Relaxed surfaces of NiPt4Cu (P3m1)

Miller indices refer to the conventional cell with roughly a = 2.7 Å, c = 13.2 Å. A slab's termination, or an adsorbate's site, needn't be the most stable one. Unless it was free, the lattice is the bulk crystal's, which may come from another functional.

A (0001) slab (1 Cu, 1 Ni and 4 Pt atoms, net moment 1.6 μB), relaxed in RPBE with the first 3 atoms held:
6
Lattice="2.77 0 0 -1.385 2.3989 0 0 0 25.1345" pbc="T T F"
Pt 0 1.599 5.854
Pt 1.385 0.8 8.269
Ni 0 0 10.33
Pt 0 1.599 12.447
Cu 1.385 0.8 14.626
Pt 0 0 16.767

A (0001) slab with O added as an adsorbate (7 Cu, 7 Ni, 1 O and 28 Pt atoms, net moment 10.4 μB), relaxed in RPBE with the first 21 atoms held:
43
Lattice="-1.385 7.1966 0 -6.9249 2.3989 0 0 0 25.1345" pbc="T T F"
Pt 0 0 5.863
Pt -4.155 2.399 5.863
Pt -1.385 2.399 5.863
Pt -5.54 4.798 5.863
Pt -2.77 4.798 5.863
Pt -6.925 7.197 5.863
Pt -4.155 7.197 5.863
Cu -1.385 0.8 8.005
Cu -5.54 3.198 8.005
Cu -2.77 3.198 8.005
Cu -6.925 5.597 8.005
Cu -4.155 5.597 8.005
Cu -1.385 5.597 8.005
Cu -5.54 7.996 8.005
Pt -2.77 1.599 10.185
Pt -6.925 3.998 10.185
Pt -4.155 3.998 10.185
Pt -1.385 3.998 10.185
Pt -5.54 6.397 10.185
Pt -2.77 6.397 10.185
Pt -6.925 8.796 10.185
Ni 0 0 12.301
Ni -4.159 2.376 12.299
Ni -1.363 2.406 12.299
Ni -5.546 4.807 12.305
Ni -2.787 4.813 12.299
Ni -6.913 7.197 12.305
Ni -4.16 7.186 12.305
Pt -2.77 3.198 14.333
Pt -1.387 0.801 14.358
Pt -5.538 3.199 14.358
Pt -6.919 5.577 14.4
Pt -4.14 5.613 14.4
Pt -1.385 5.595 14.358
Pt -5.561 8.002 14.4
Pt -2.793 1.616 16.755
Pt -4.129 4.009 16.755
Pt -1.389 3.97 16.755
Pt -5.54 6.397 16.787
Pt -6.931 4.077 16.853
Pt -2.835 6.352 16.853
Pt -6.854 8.762 16.853
O 0 0 18.013

A (0001) slab with OH added as an adsorbate (7 Cu, 1 H, 7 Ni, 1 O and 28 Pt atoms, net moment 10.9 μB), relaxed in RPBE with the first 21 atoms held:
44
Lattice="-1.385 7.1966 0 -6.9249 2.3989 0 0 0 25.1345" pbc="T T F"
Pt 0 0 5.863
Pt -4.155 2.399 5.863
Pt -1.385 2.399 5.863
Pt -5.54 4.798 5.863
Pt -2.77 4.798 5.863
Pt -6.925 7.197 5.863
Pt -4.155 7.197 5.863
Cu -1.385 0.8 8.005
Cu -5.54 3.198 8.005
Cu -2.77 3.198 8.005
Cu -6.925 5.597 8.005
Cu -4.155 5.597 8.005
Cu -1.385 5.597 8.005
Cu -5.54 7.996 8.005
Pt -2.77 1.599 10.185
Pt -6.925 3.998 10.185
Pt -4.155 3.998 10.185
Pt -1.385 3.998 10.185
Pt -5.54 6.397 10.185
Pt -2.77 6.397 10.185
Pt -6.925 8.796 10.185
Ni -4.154 2.4 12.298
Ni -1.385 2.394 12.296
Ni -5.528 4.805 12.3
Ni -2.771 4.816 12.32
Ni -6.936 7.203 12.298
Ni -4.146 7.19 12.319
Ni -1.393 7.188 12.318
Pt -5.537 3.203 14.35
Pt -2.767 3.196 14.35
Pt -6.923 5.599 14.336
Pt -1.385 0.796 14.397
Pt -4.142 5.605 14.416
Pt -1.395 5.605 14.414
Pt -5.545 7.997 14.351
Pt -6.926 4.002 16.748
Pt -1.371 3.972 16.75
Pt -2.789 1.599 16.762
Pt -4.156 3.964 16.755
Pt -5.561 6.378 16.751
Pt -6.912 8.793 16.756
Pt -2.777 6.384 16.917
O -2.752 6.351 18.905
H -3.013 7.247 19.194

A (0001) slab with OH added as an adsorbate (7 Cu, 1 H, 7 Ni, 1 O and 28 Pt atoms, net moment 10.5 μB), relaxed in RPBE with the first 21 atoms held:
44
Lattice="-1.385 7.1966 0 -6.9249 2.3989 0 0 0 25.1345" pbc="T T F"
Pt 0 0 5.863
Pt -4.155 2.399 5.863
Pt -1.385 2.399 5.863
Pt -5.54 4.798 5.863
Pt -2.77 4.798 5.863
Pt -6.925 7.197 5.863
Pt -4.155 7.197 5.863
Cu -1.385 0.8 8.005
Cu -5.54 3.198 8.005
Cu -2.77 3.198 8.005
Cu -6.925 5.597 8.005
Cu -4.155 5.597 8.005
Cu -1.385 5.597 8.005
Cu -5.54 7.996 8.005
Pt -2.77 1.599 10.185
Pt -6.925 3.998 10.185
Pt -4.155 3.998 10.185
Pt -1.385 3.998 10.185
Pt -5.54 6.397 10.185
Pt -2.77 6.397 10.185
Pt -6.925 8.796 10.185
Ni -4.158 2.363 12.308
Ni -1.361 2.411 12.31
Ni -5.571 4.806 12.304
Ni -2.774 4.799 12.289
Ni -6.905 7.184 12.327
Ni -4.184 7.214 12.301
Ni -1.398 7.183 12.3
Pt -5.545 3.195 14.348
Pt -2.769 3.197 14.338
Pt -4.165 5.609 14.321
Pt -1.394 0.801 14.351
Pt -1.387 5.585 14.357
Pt -6.924 5.561 14.456
Pt -5.573 8.011 14.454
Pt -4.05 4.063 16.7
Pt -2.738 6.402 16.697
Pt -2.679 1.639 16.78
Pt -1.319 4.024 16.786
Pt -5.457 6.457 16.797
Pt -6.84 4.061 16.858
Pt -6.82 8.843 16.851
O -6.157 2.831 18.528
H -1.413 7.16 18.856
